Relaxed crystal structures

TiRhSb (F-43m), relaxed in r2SCANh:
{"group": "F-43m", "cell": {"a": 6.084}, "sites": [["Ti", "4a", 0, 0, 0], ["Rh", "4c", 0.25, 0.25, 0.25], ["Sb", "4b", 0.5, 0.5, 0.5]]}

TiRhSb (P4/nmm), relaxed in r2SCANh:
{"group": "P4/nmm", "origin": 2, "cell": {"a": 4.015, "c": 6.506}, "sites": [["Rh", "2a", 0.75, 0.25, 0], ["Ti", "2c", 0.25, 0.25, 0.2977], ["Sb", "2c", 0.25, 0.25, 0.7198]]}
